Relaxed structures from a DFT study of a Ge dangling bond (backed by two Si and one Ge) near the interface of SiO2 on relaxed Si0.5Ge0.5(001)

They can include metastable forms and reference structures, such as a clean host or a free molecule. Learned potentials proposed many of the starting structures, and made any amorphous part.

A periodic cell (Ge94H7O144Si178, charge -1), relaxed in HSE06:
423
Lattice="11.1006 11.1006 0 -11.1006 11.1006 0 0.0499 0.6202 30.3851" pbc="T T T"
O -0.609 5.547 0.173
O -0.657 16.65 0.158
Ge 1.991 7.582 0.292
O -0.149 0.352 0.358
O -5.728 9.18 0.432
O 5.415 9.198 0.419
O -0.158 11.463 0.355
O -7.553 10.958 0.469
O 3.567 10.98 0.465
Ge -4.445 12.258 0.547
Ge 6.657 12.262 0.529
Ge 1.693 18.423 0.522
Si 4.658 4.805 0.737
Si 4.714 15.895 0.736
Si 0.957 1.472 0.802
Si -4.466 6.308 0.783
Si -1.146 10.241 0.833
Si 9.925 10.271 0.838
Si 0.966 12.56 0.793
Si -4.499 17.395 0.768
Si -1.549 4.474 0.921
Si -1.575 15.554 0.928
Si -5.242 8.307 1.737
Si 5.832 8.297 1.726
Si 2.768 5.8 1.802
Ge 0.191 8.493 1.826
Si -8.388 11.434 1.83
Si 2.711 11.411 1.825
Ge -5.482 14.04 1.918
Ge 5.635 14.026 1.93
Si 2.863 16.839 1.907
Ge 0.101 19.662 1.954
Ge -0.116 3.04 2.12
Si -2.849 11.25 2.057
Si 8.229 11.263 2.07
Ge -0.113 14.133 2.108
Si -2.877 5.661 2.349
Si -2.908 16.75 2.339
Ge -6.866 7.195 3.247
Ge 4.189 7.164 3.199
Si 1.48 4.39 3.29
Ge -1.339 7.214 3.327
Si -4.105 9.741 3.313
Si 6.978 9.728 3.305
Si -9.563 9.902 3.306
Si 1.517 9.867 3.265
Ge -6.978 12.705 3.302
Ge 4.117 12.695 3.294
Si 1.46 15.475 3.317
Ge -1.378 18.277 3.372
Ge -1.502 1.58 3.466
Ge -1.498 12.674 3.465
Si 6.952 15.269 3.545
Si -4.169 15.264 3.553
Ge -5.563 11.183 4.64
Ge 5.534 11.181 4.64
Ge 0.042 0.13 4.7
Si 2.777 3.004 4.716
Ge -5.575 5.682 4.734
Ge 0.038 5.717 4.695
Ge 5.499 5.693 4.716
Si -8.244 8.54 4.712
Si 2.853 8.534 4.684
Ge 0.053 11.213 4.678
Si 2.788 14.094 4.723
Ge 0.036 16.814 4.724
Si -2.715 8.519 4.771
Si 8.362 8.526 4.785
Si -2.772 2.924 4.935
Si -2.774 14.021 4.926
Ge 1.439 1.563 6.101
Si 4.115 4.346 6.133
Si -1.358 4.361 6.148
Ge -4.095 7.076 6.109
Ge 1.465 7.123 6.081
Si -6.936 9.89 6.119
Si -1.366 9.894 6.125
Si 4.154 9.881 6.104
Si 9.731 9.892 6.132
Ge 1.432 12.653 6.093
Si 4.119 15.446 6.138
Ge -4.115 18.167 6.108
Ge 1.465 18.226 6.099
Ge -4.164 12.555 6.156
Ge 6.934 12.555 6.154
Si -1.369 15.449 6.158
Ge 0.04 2.975 7.511
Si -2.745 5.685 7.525
Si 2.771 5.701 7.513
Ge -5.514 8.523 7.485
Ge 0.042 8.522 7.503
Ge 5.578 8.525 7.482
Si -8.305 11.242 7.502
Si -2.742 11.208 7.528
Si 2.797 11.239 7.494
Si 8.355 11.211 7.532
Ge -5.555 14.058 7.496
Ge 0.042 14.068 7.511
Ge 5.547 14.055 7.501
Si -2.753 16.787 7.524
Si 2.776 16.799 7.521
Ge 0.037 19.626 7.514
Si -4.109 4.307 8.888
Si 1.435 4.332 8.902
Ge -1.395 7.112 8.901
Ge 4.154 7.113 8.875
Si -9.651 9.883 8.906
Si -4.108 9.864 8.897
Si 1.449 9.882 8.899
Si 6.988 9.863 8.895
Ge -6.962 12.658 8.907
Ge -1.388 12.651 8.893
Ge 4.136 12.655 8.905
Ge 9.714 12.655 8.891
Si -4.113 15.406 8.888
Si 1.433 15.429 8.903
Ge -1.401 18.209 8.903
Ge 4.158 18.215 8.878
Si 2.792 2.983 10.289
Ge 0.007 5.67 10.284
Si -2.776 8.515 10.283
Si 2.804 8.512 10.285
Si 8.32 8.516 10.283
Ge -5.509 11.248 10.281
Ge 0.041 11.246 10.295
Ge 5.591 11.248 10.282
Si -2.742 14.059 10.278
Si 2.793 14.081 10.289
Si 8.359 14.059 10.279
Ge -5.536 16.787 10.259
Ge 0.006 16.769 10.284
Ge 5.567 16.786 10.261
Si 2.804 19.611 10.288
Ge 0.039 22.349 10.296
Si -1.413 9.877 11.635
Si -1.414 20.978 11.634
Si -1.401 4.309 11.68
Ge -4.135 7.099 11.674
Ge 1.443 7.067 11.663
Si -6.924 9.881 11.652
Si 4.176 9.88 11.651
Ge -9.649 12.689 11.701
Ge -4.09 12.672 11.692
Ge 1.451 12.687 11.701
Ge 7.01 12.672 11.691
Si -6.949 15.444 11.66
Si -1.402 15.408 11.681
Si 4.152 15.442 11.66
Ge -4.137 18.199 11.674
Ge 1.442 18.166 11.664
Si -2.779 5.668 13.035
Ge -0.027 8.48 12.984
Si -8.245 11.259 13.03
Si 2.856 11.258 13.031
Si -2.78 16.768 13.035
Ge -0.029 19.58 12.983
Ge 0.028 3.002 13.114
Si 2.78 5.642 13.084
Ge -5.565 8.506 13.079
Ge 5.535 8.507 13.08
Si -2.723 11.236 13.059
Si 8.377 11.235 13.059
Ge -5.5 14.147 13.053
Ge 0.028 14.101 13.114
Ge 5.601 14.146 13.053
Si 2.78 16.741 13.084
Si 1.399 9.879 14.26
Si 1.398 20.98 14.259
Ge -1.387 7.007 14.411
Si -4.068 9.839 14.408
Si 7.032 9.839 14.409
Ge -6.838 12.68 14.425
Ge 4.262 12.68 14.426
Ge -1.389 18.108 14.412
Ge 4.067 7.098 14.47
Ge -1.394 12.672 14.478
Ge 9.707 12.672 14.477
Si -4.158 15.542 14.505
Si 6.942 15.542 14.505
Ge 4.067 18.198 14.469
Si 1.456 4.317 14.561
Si 1.456 15.417 14.562
Si 2.612 8.526 15.733
Si 2.612 19.627 15.732
Si -2.715 8.462 15.771
Ge -5.38 11.237 15.807
Ge 0.096 11.209 15.762
Ge 5.721 11.236 15.809
Si -2.782 14.13 15.807
Si 8.319 14.131 15.807
Si -2.717 19.563 15.772
Ge 0.096 22.31 15.762
Si -8.269 13.968 15.89
Si 2.831 13.968 15.891
Ge 0.049 5.738 15.963
Ge 5.516 5.84 15.954
Ge 0.048 16.838 15.962
Ge 5.516 16.94 15.953
Ge -7.35 10.261 16.859
Ge 3.75 10.26 16.86
Si -0.911 9.414 16.952
Si -9.081 11.953 16.966
Si 2.019 11.952 16.965
Si -0.912 20.515 16.952
Si 0.818 7.754 17.097
Si 0.817 18.856 17.094
Si -3.971 12.664 17.161
Si 7.13 12.665 17.161
Si -6.88 15.362 17.237
Si 4.222 15.362 17.237
Ge -1.279 4.152 17.324
Si -4.147 7.314 17.26
Si 6.952 7.314 17.263
Ge -1.28 15.253 17.325
H -0.293 3.08 17.807
H -0.293 14.181 17.807
O -2.753 12.044 18.102
O 8.35 12.046 18.101
O -3.454 6.197 18.209
O -3.455 17.298 18.212
O -4.723 8.452 18.306
O 6.377 8.452 18.311
H -7.166 9.878 18.321
H 3.933 9.876 18.322
O 3.274 5.069 18.355
Si -5.618 13.736 18.402
Si 5.483 13.736 18.403
O 3.276 16.171 18.355
O -1.304 9.869 18.49
O -1.305 20.97 18.491
O -9.278 11.853 18.626
O 1.822 11.852 18.625
O 1.036 7.654 18.747
O 1.035 18.755 18.744
O -6.787 12.654 18.803
O 4.314 12.653 18.802
Si -2.304 5.451 19.055
Si -2.305 16.551 19.057
Si -2.197 11.007 19.208
Si 8.904 11.009 19.208
O 0.872 5.185 19.508
O 0.873 16.286 19.507
O 2.227 3.006 19.624
Si 2.357 4.584 19.6
O -1.275 6.587 19.605
Si -8.217 12.652 19.552
Si 2.883 12.652 19.551
O 2.227 14.107 19.621
Si 2.357 15.685 19.599
O -1.275 17.687 19.606
Si 0.322 6.675 19.82
Si -4.557 9.085 19.787
Si 6.543 9.088 19.79
O -3.513 10.309 19.847
O 7.586 10.313 19.847
O -4.963 14.215 19.804
O 6.137 14.213 19.807
Si 0.323 17.776 19.817
O -3.013 4.761 20.345
O -6.002 9.615 20.32
O 5.098 9.617 20.324
O -1.274 11.769 20.319
O 9.827 11.77 20.32
O -3.013 15.861 20.348
O -4.057 7.958 20.854
O 7.047 7.966 20.859
Si -4.447 15.307 20.856
Si 6.655 15.306 20.856
O -5.562 16.474 20.926
O 5.539 16.471 20.928
O 2.959 5.015 21.023
O -7.943 12.13 21.04
O 3.157 12.132 21.039
O 2.959 16.114 21.024
O 3.882 7.426 21.096
O 3.882 18.525 21.091
O 0.66 7.103 21.334
O 0.663 18.205 21.33
Si 4.167 5.908 21.57
Si -6.792 8.911 21.555
Si 4.306 8.913 21.559
Si 4.167 17.008 21.569
Si -0.692 11.406 21.796
Si 10.41 11.414 21.797
O -8.086 9.739 22.02
O 3.013 9.743 22.023
O -1.156 9.883 22.017
O -10.188 11.43 22.031
O 0.911 11.437 22.034
O -1.165 20.995 22.029
Si -8.593 11.268 22.229
Si 2.506 11.273 22.231
O -4.28 14.562 22.265
O 6.828 14.565 22.267
Si -4.28 7.96 22.46
Si 6.818 7.965 22.465
O -5.693 8.722 22.75
O 5.405 8.726 22.754
Si 0.51 6.867 22.921
O -1.36 12.365 22.897
O 9.756 12.388 22.895
Si 0.505 17.964 22.916
O -4.275 6.459 23.033
O -4.276 17.562 23.031
O 4.157 5.796 23.179
O -3.111 8.708 23.227
O 7.984 8.714 23.238
O 4.154 16.902 23.178
O -0.115 5.428 23.289
Si -1.572 9.093 23.349
O -0.12 16.522 23.273
Si -1.576 20.195 23.354
O -0.531 7.907 23.547
O -0.54 19.002 23.539
O 1.926 7.045 23.661
O -8.053 11.748 23.673
O 3.049 11.758 23.672
O 1.916 18.142 23.666
Si -4.604 14.15 23.788
Si 6.505 14.152 23.79
O -5.987 13.341 23.905
O 5.127 13.337 23.903
O -1.298 3.453 24.301
O -3.479 13.114 24.287
Si -1.872 13.051 24.263
O 7.637 13.124 24.288
Si 9.244 13.07 24.263
O -1.311 14.536 24.276
Si 3.18 6.321 24.363
Si 3.179 17.429 24.362
Si -3.983 5.915 24.534
Si -1.026 16.075 24.537
Si -3.986 17.013 24.53
Si -1.016 4.994 24.563
O -2.388 5.831 24.69
O -1.532 9.984 24.652
Si -7.094 12.512 24.736
Si 4.016 12.513 24.735
O -4.613 15.523 24.661
O 6.49 15.525 24.663
O -2.389 16.921 24.68
O -1.523 21.074 24.666
O 2.746 5.053 25.243
O 3.931 7.393 25.297
O 2.757 16.165 25.252
O 3.925 18.51 25.29
O -7.998 13.585 25.517
O 3.123 13.595 25.518
O -4.607 6.976 25.592
O -1.382 12.315 25.613
O 9.742 12.323 25.604
O -4.599 18.073 25.593
O -6.424 11.527 25.845
O 4.683 11.521 25.837
O -0.218 5.194 25.939
Si -0.99 10.777 25.906
Si 10.122 10.789 25.904
O -0.228 16.259 25.919
O 0.619 10.632 26.016
O 0.627 21.723 26.031
Si 3.156 3.896 26.279
Si -5.938 7.58 26.32
Si 5.168 7.569 26.325
Si 3.168 15.003 26.284
O -5.875 9.136 26.762
O 5.233 9.127 26.759
O -6.509 15.273 26.956
O 4.601 15.28 26.968
Si -6.619 10.536 27.127
Si 4.479 10.524 27.116
O -1.653 10.162 27.242
O 9.447 10.206 27.251
O -8.212 10.323 27.317
O 2.886 10.305 27.284
Si -9.691 10.92 27.422
Si 1.413 10.915 27.403
O 2.138 3.852 27.5
Si -0.477 5.106 27.53
O 2.141 14.966 27.499
Si -0.496 16.155 27.501
O 1.357 12.499 27.649
O 4.958 6.68 27.655
O -9.795 12.497 27.674
O 4.942 17.796 27.653
O -1.99 5.598 27.846
O -1.996 16.66 27.847
O -0.312 3.558 28.044
O -0.305 14.624 28.031
Si -5.949 16.239 28.122
Si 5.16 16.258 28.124
O 0.574 17.14 28.22
Si 1.142 2.874 28.279
O 0.601 6.062 28.253
Si 1.162 13.96 28.269
O -4.397 15.807 28.263
O 6.712 15.844 28.272
O 5.003 11.132 28.539
Si -0.946 9.667 28.617
O 0.596 10.201 28.591
O -6.092 11.13 28.554
Si -0.951 20.785 28.61
O 0.605 21.268 28.605
O -0.849 8.089 28.822
O -0.887 19.193 28.773
Si -3.116 5.431 28.985
Si -3.133 16.495 28.983
Si 0.171 18.14 29.43
O 4.416 4.976 29.547
Si 0.277 7.08 29.502
O 4.42 16.102 29.552
O -3.668 6.815 29.669
H -3.684 13.394 29.687
H 7.449 13.42 29.697
O -3.672 17.882 29.664
O 1.546 2.821 29.832
O -1.78 10.328 29.826
O 9.323 10.31 29.839
O 1.554 13.92 29.825
O -2.51 4.471 30.155
Si -6.041 11.255 30.198
Si 5.061 11.255 30.18
O -2.515 15.54 30.154
H 2.769 20.042 30.378
